Relaxed crystal structures

ZrGe2 (P6222), relaxed in r2SCAN:
{"group": "P6_222", "cell": {"a": 5.155, "c": 7.081}, "sites": [["Zr", "3d", 0.5, 0, 0.5], ["Ge", "6j", 0.164, 0.328, 0.5]]}

PaGe2 (Fddd), relaxed in r2SCAN:
{"group": "Fddd", "origin": 1, "cell": {"a": 9.114, "b": 5.66, "c": 9.724}, "sites": [["Pa", "8a", 0, 0, 0], ["Ge", "16e", 0.3529, 0, 0]]}

ZrGe2 (Cmmm), relaxed in r2SCAN:
{"group": "Cmmm", "cell": {"a": 3.755, "b": 15.541, "c": 3.783}, "sites": [["Zr", "4i", 0, 0.355, 0], ["Ge", "2a", 0, 0, 0], ["Ge", "2c", 0.5, 0, 0.5], ["Ge", "4j", 0, 0.1937, 0.5]]}

ZrGe2 (I41/amd), relaxed in r2SCAN:
{"group": "I4_1/amd", "origin": 1, "cell": {"a": 3.792, "c": 30.467}, "sites": [["Zr", "8e", 0, 0, 0.1781], ["Ge", "4a", 0, 0, 0], ["Ge", "4b", 0, 0, 0.5], ["Ge", "8e", 0, 0, 0.3463]]}
